Relaxed structures from a DFT study of these cases:
- Pd (Fm-3m)
- pseudomorphic Pd on Ir(110)

They can include metastable forms and reference structures, such as a clean host or a free molecule. Learned potentials proposed many of the starting structures, and made any amorphous part.

Whole layers (Ir11Pd, net moment 0.5 μB), relaxed in r2SCAN+rVV10 with the first 3 atoms held:
12
Lattice="2.7111 0 0 0 3.834 0 0 0 35.6" pbc="T T F"
Ir 0 0 2
Ir 1.355 1.917 3.355
Ir 0 0 4.711
Ir 1.355 1.917 6.074
Ir 0 0 7.4
Ir 1.355 1.917 8.77
Ir 0 0 10.127
Ir 1.355 1.917 11.482
Ir 0 0 12.817
Ir 1.355 1.917 14.185
Ir 0 0 15.491
Pd 1.355 1.917 16.873

Whole layers (Ir11Pd), relaxed in PBEsol with the first 3 atoms held:
12
Lattice="2.7085 0 0 0 3.8304 0 0 0 35.5665" pbc="T T F"
Ir 0 0 1.998
Ir 1.354 1.915 3.352
Ir 0 0 4.707
Ir 1.354 1.915 6.064
Ir 0 0 7.392
Ir 1.354 1.915 8.761
Ir 0 0 10.115
Ir 1.354 1.915 11.47
Ir 0 0 12.806
Ir 1.354 1.915 14.167
Ir 0 0 15.478
Pd 1.354 1.915 16.839

Whole layers (Ir11Pd), relaxed in rev-vdW-DF2 with the first 3 atoms held:
12
Lattice="2.7288 0 0 0 3.8591 0 0 0 35.8332" pbc="T T F"
Ir 0 0 2.013
Ir 1.364 1.93 3.377
Ir 0 0 4.742
Ir 1.364 1.93 6.112
Ir 0 0 7.447
Ir 1.364 1.93 8.826
Ir 0 0 10.19
Ir 1.364 1.93 11.554
Ir 0 0 12.899
Ir 1.364 1.93 14.273
Ir 0 0 15.591
Pd 1.364 1.93 16.979

Whole layers (Ir11Pd), relaxed in RPBE with the first 3 atoms held:
12
Lattice="2.7481 0 0 0 3.8864 0 0 0 36.0866" pbc="T T F"
Ir 0 0 2.027
Ir 1.374 1.943 3.401
Ir 0 0 4.775
Ir 1.374 1.943 6.157
Ir 0 0 7.499
Ir 1.374 1.943 8.889
Ir 2.748 0 10.264
Ir 1.374 1.943 11.637
Ir 0 0 12.989
Ir 1.375 1.943 14.378
Ir 0.001 0 15.696
Pd 1.375 1.943 17.118

Whole layers (Ir11Pd2, net moment 0.1 μB), relaxed in r2SCAN+rVV10 with the first 3 atoms held:
13
Lattice="2.7111 0 0 0 3.834 0 0 0 35.6" pbc="T T F"
Ir 0 0 2
Ir 1.355 1.917 3.355
Ir 0 0 4.711
Ir 1.355 1.917 6.075
Ir 2.711 0 7.391
Ir 1.355 1.917 8.776
Ir 2.71 0 10.121
Ir 1.355 1.917 11.468
Ir 2.71 0 12.848
Ir 1.355 1.917 14.171
Ir 2.71 0 15.503
Pd 1.355 1.917 16.906
Pd 2.71 0 18.228

Whole layers (Ir11Pd2), relaxed in PBEsol with the first 3 atoms held:
13
Lattice="2.7085 0 0 0 3.8304 0 0 0 35.5665" pbc="T T F"
Ir 0 0 1.998
Ir 1.354 1.915 3.352
Ir 0 0 4.707
Ir 1.355 1.915 6.065
Ir 0.001 0 7.383
Ir 1.356 1.915 8.765
Ir 0.002 0 10.109
Ir 1.357 1.915 11.456
Ir 0.003 0 12.832
Ir 1.358 1.915 14.156
Ir 0.004 0 15.486
Pd 1.359 1.915 16.88
Pd 0.005 0 18.185

Whole layers (Ir11Pd2), relaxed in rev-vdW-DF2 with the first 3 atoms held:
13
Lattice="2.7288 0 0 0 3.8591 0 0 0 35.8332" pbc="T T F"
Ir 0 0 2.013
Ir 1.364 1.93 3.377
Ir 0 0 4.742
Ir 1.365 1.93 6.113
Ir 0 0 7.439
Ir 1.365 1.93 8.832
Ir 0 0 10.185
Ir 1.365 1.93 11.542
Ir 0.001 0 12.93
Ir 1.365 1.93 14.262
Ir 0.001 0 15.602
Pd 1.365 1.93 17.012
Pd 0.001 0 18.345

Whole layers (Ir11Pd2), relaxed in RPBE with the first 3 atoms held:
13
Lattice="2.7481 0 0 0 3.8864 0 0 0 36.0866" pbc="T T F"
Ir 0 0 2.027
Ir 1.374 1.943 3.401
Ir 0 0 4.775
Ir 1.375 1.943 6.158
Ir 0.002 0 7.49
Ir 1.377 1.943 8.895
Ir 0.003 0 10.258
Ir 1.378 1.943 11.622
Ir 0.004 0 13.02
Ir 1.379 1.943 14.362
Ir 0.005 0 15.709
Pd 1.38 1.943 17.139
Pd 0.006 0 18.511

Whole layers (Ir11Pd2), relaxed in r2SCAN+rVV10 with the first 3 atoms held:
13
Lattice="2.7111 0 0 0 3.834 0 0 0 35.6" pbc="T T F"
Ir 0 0 2
Ir 1.355 1.917 3.355
Ir 0 0 4.711
Ir 1.355 1.917 6.075
Ir 2.71 0 7.39
Ir 1.354 1.917 8.776
Ir 2.709 0 10.121
Ir 1.353 1.917 11.468
Ir 2.709 0 12.848
Ir 1.353 1.917 14.171
Ir 2.709 0 15.503
Pd 1.354 1.917 16.906
Pd 2.71 0 18.228

Whole layers (Ir11Pd2), relaxed in r2SCAN+rVV10 with the first 3 atoms held:
13
Lattice="2.7111 0 0 0 3.834 0 0 0 35.6" pbc="T T F"
Ir 0 0 2
Ir 1.355 1.917 3.355
Ir 0 0 4.711
Ir 1.355 1.917 6.077
Ir 0 0 7.393
Ir 1.355 1.917 8.774
Ir 0 0 10.131
Ir 1.355 1.917 11.462
Ir 0 0 12.837
Ir 1.355 1.917 14.173
Ir 0 0 15.498
Pd 1.355 1.917 16.878
Pd 1.355 0 18.556

Whole layers (Ir11Pd2), relaxed in r2SCAN+rVV10 with the first 3 atoms held:
13
Lattice="2.7111 0 0 0 3.834 0 0 0 35.6" pbc="T T F"
Ir 0 0 2
Ir 1.355 1.917 3.355
Ir 0 0 4.711
Ir 1.355 1.917 6.078
Ir 0 0 7.39
Ir 1.355 1.917 8.778
Ir 0 0 10.119
Ir 1.355 1.917 11.463
Ir 0 0 12.825
Ir 1.355 1.917 14.205
Ir 0 0 15.459
Pd 0 1.917 17.137
Pd 1.355 0 18.401

Whole layers (Ir11Pd2), relaxed in r2SCAN+rVV10 with the first 3 atoms held:
13
Lattice="2.7111 0 0 0 3.834 0 0 0 35.6" pbc="T T F"
Ir 0 0 2
Ir 1.355 1.917 3.355
Ir 0 0 4.711
Ir 1.355 1.917 6.078
Ir 0 0 7.39
Ir 1.355 1.917 8.776
Ir 0 0 10.119
Ir 1.355 1.917 11.465
Ir 0 0 12.822
Ir 1.355 1.917 14.212
Ir 0 0 15.445
Pd 0 1.917 17.114
Pd 0 0 18.8

Whole layers (Ir11Pd3, net moment 0.3 μB), relaxed in r2SCAN+rVV10 with the first 3 atoms held:
14
Lattice="2.7111 0 0 0 3.834 0 0 0 35.6" pbc="T T F"
Ir 0 0 2
Ir 1.355 1.917 3.355
Ir 0 0 4.711
Ir 1.355 1.917 6.078
Ir 2.71 0 7.391
Ir 1.354 1.917 8.774
Ir 2.709 0 10.131
Ir 1.353 1.917 11.467
Ir 2.707 0 12.839
Ir 1.351 1.917 14.19
Ir 2.706 0 15.491
Pd 1.349 1.917 16.897
Pd 2.702 0 18.308
Pd 1.344 1.917 19.645

Whole layers (Ir11Pd3), relaxed in PBEsol with the first 3 atoms held:
14
Lattice="2.7085 0 0 0 3.8304 0 0 0 35.5665" pbc="T T F"
Ir 0 0 1.998
Ir 1.354 1.915 3.352
Ir 0 0 4.707
Ir 1.355 1.915 6.068
Ir 0.001 0 7.384
Ir 1.355 1.915 8.763
Ir 0.001 0 10.118
Ir 1.356 1.915 11.456
Ir 0.002 0 12.824
Ir 1.357 1.915 14.175
Ir 0.003 0 15.475
Pd 1.36 1.915 16.87
Pd 0.007 0 18.278
Pd 1.362 1.915 19.589

Whole layers (Ir11Pd3), relaxed in rev-vdW-DF2 with the first 3 atoms held:
14
Lattice="2.7288 0 0 0 3.8591 0 0 0 35.8332" pbc="T T F"
Ir 0 0 2.013
Ir 1.364 1.93 3.377
Ir 0 0 4.742
Ir 1.365 1.93 6.116
Ir 0.001 0 7.44
Ir 1.365 1.93 8.83
Ir 0.001 0 10.195
Ir 1.366 1.93 11.542
Ir 0.002 0 12.921
Ir 1.366 1.93 14.281
Ir 0.002 0 15.591
Pd 1.37 1.93 17.006
Pd 0.009 0 18.427
Pd 1.374 1.93 19.77

Whole layers (Ir11Pd3), relaxed in RPBE with the first 3 atoms held:
14
Lattice="2.7481 0 0 0 3.8864 0 0 0 36.0866" pbc="T T F"
Ir 0 0 2.027
Ir 1.374 1.943 3.401
Ir 0 0 4.775
Ir 1.375 1.943 6.161
Ir 0.001 0 7.491
Ir 1.375 1.943 8.891
Ir 0.002 0 10.266
Ir 1.376 1.943 11.62
Ir 0.003 0 13.009
Ir 1.378 1.943 14.38
Ir 0.004 0 15.694
Pd 1.38 1.943 17.135
Pd 0.006 0 18.588
Pd 1.381 1.943 19.975

Whole layers (Ir11Pd3, net moment 0.4 μB), relaxed in r2SCAN+rVV10 with the first 3 atoms held:
14
Lattice="2.7111 0 0 0 3.834 0 0 0 35.6" pbc="T T F"
Ir 0 0 2
Ir 1.355 1.917 3.355
Ir 0 0 4.711
Ir 1.355 1.917 6.08
Ir 0 0 7.396
Ir 1.355 1.917 8.77
Ir 0 0 10.134
Ir 1.355 1.917 11.465
Ir 0 0 12.831
Ir 1.355 1.917 14.185
Ir 0 0 15.499
Pd 1.355 1.917 16.867
Pd 1.355 0 18.553
Pd 1.355 1.917 20.211

Whole layers (Ir11Pd3), relaxed in r2SCAN+rVV10 with the first 3 atoms held:
14
Lattice="2.7111 0 0 0 3.834 0 0 0 35.6" pbc="T T F"
Ir 0 0 2
Ir 1.355 1.917 3.355
Ir 0 0 4.711
Ir 1.355 1.917 6.078
Ir 2.71 0 7.391
Ir 1.355 1.917 8.774
Ir 2.71 0 10.131
Ir 1.354 1.917 11.467
Ir 2.709 0 12.84
Ir 1.353 1.917 14.19
Ir 2.708 0 15.491
Pd 1.351 1.917 16.898
Pd 2.705 0 18.308
Pd 1.349 1.917 19.645

Whole layers (Ir11Pd3), relaxed in r2SCAN+rVV10 with the first 3 atoms held:
14
Lattice="2.7111 0 0 0 3.834 0 0 0 35.6" pbc="T T F"
Ir 0 0 2
Ir 1.355 1.917 3.355
Ir 0 0 4.711
Ir 1.355 1.917 6.08
Ir 0 0 7.394
Ir 1.355 1.917 8.777
Ir 0 0 10.123
Ir 1.355 1.917 11.467
Ir 0 0 12.822
Ir 1.355 1.917 14.209
Ir 0 0 15.455
Pd 0 1.917 17.17
Pd 1.355 0 18.414
Pd 1.355 1.917 20.077

Whole layers (Ir11Pd3), relaxed in r2SCAN+rVV10 with the first 3 atoms held:
14
Lattice="2.7111 0 0 0 3.834 0 0 0 35.6" pbc="T T F"
Ir 0 0 2
Ir 1.355 1.917 3.355
Ir 0 0 4.711
Ir 1.355 1.917 6.079
Ir 0 0 7.392
Ir 1.355 1.917 8.774
Ir 0 0 10.126
Ir 1.355 1.917 11.466
Ir 0 0 12.818
Ir 1.355 1.917 14.213
Ir 0 0 15.438
Pd 0 1.917 17.126
Pd 0 0 18.888
Pd 1.355 1.917 19.972

Whole layers (Ir11Pd3), relaxed in r2SCAN+rVV10 with the first 3 atoms held:
14
Lattice="2.7111 0 0 0 3.834 0 0 0 35.6" pbc="T T F"
Ir 0 0 2
Ir 1.355 1.917 3.355
Ir 0 0 4.711
Ir 1.355 1.917 6.079
Ir 0 0 7.394
Ir 1.355 1.917 8.774
Ir 0 0 10.124
Ir 1.355 1.917 11.469
Ir 0 0 12.816
Ir 1.355 1.917 14.22
Ir 0 0 15.446
Pd 0 1.917 17.133
Pd 0 0 18.861
Pd 0 1.917 20.518

Whole layers (Ir11Pd, net moment 0.9 μB), relaxed in r2SCAN+rVV10 with the first 3 atoms held:
12
Lattice="2.7111 0 0 0 3.834 0 0 0 35.6" pbc="T T F"
Ir 0 0 2
Ir 1.355 1.917 3.355
Ir 0 0 4.711
Ir 1.355 1.917 6.068
Ir 0 0 7.409
Ir 1.355 1.917 8.754
Ir 0 0 10.121
Ir 1.355 1.917 11.495
Ir 0 0 12.817
Ir 1.355 1.917 14.181
Pd 0 0 15.605
Ir 1.355 1.917 16.784

Whole layers (Ir11Pd), relaxed in PBEsol with the first 3 atoms held:
12
Lattice="2.7085 0 0 0 3.8304 0 0 0 35.5665" pbc="T T F"
Ir 0 0 1.998
Ir 1.354 1.915 3.352
Ir 0 0 4.707
Ir 1.354 1.915 6.058
Ir 0 0 7.398
Ir 1.354 1.915 8.745
Ir 0 0 10.108
Ir 1.354 1.915 11.48
Ir 0 0 12.802
Ir 1.354 1.915 14.161
Pd 0 0 15.579
Ir 1.354 1.915 16.76

Whole layers (Ir11Pd), relaxed in rev-vdW-DF2 with the first 3 atoms held:
12
Lattice="2.7288 0 0 0 3.8591 0 0 0 35.8332" pbc="T T F"
Ir 0 0 2.013
Ir 1.364 1.93 3.377
Ir 0 0 4.742
Ir 1.364 1.93 6.106
Ir 0 0 7.454
Ir 1.364 1.93 8.812
Ir 0 0 10.184
Ir 1.364 1.93 11.567
Ir 0 0 12.898
Ir 1.364 1.93 14.268
Pd 0 0 15.7
Ir 1.364 1.93 16.894

Whole layers (Ir11Pd), relaxed in RPBE with the first 3 atoms held:
12
Lattice="2.7481 0 0 0 3.8864 0 0 0 36.0866" pbc="T T F"
Ir 0 0 2.027
Ir 1.374 1.943 3.401
Ir 0 0 4.775
Ir 1.374 1.943 6.15
Ir 0 0 7.507
Ir 1.374 1.943 8.873
Ir 0 0 10.255
Ir 1.374 1.943 11.65
Ir 2.748 0 12.988
Ir 1.375 1.943 14.368
Pd 0.001 0 15.821
Ir 1.376 1.943 17.018
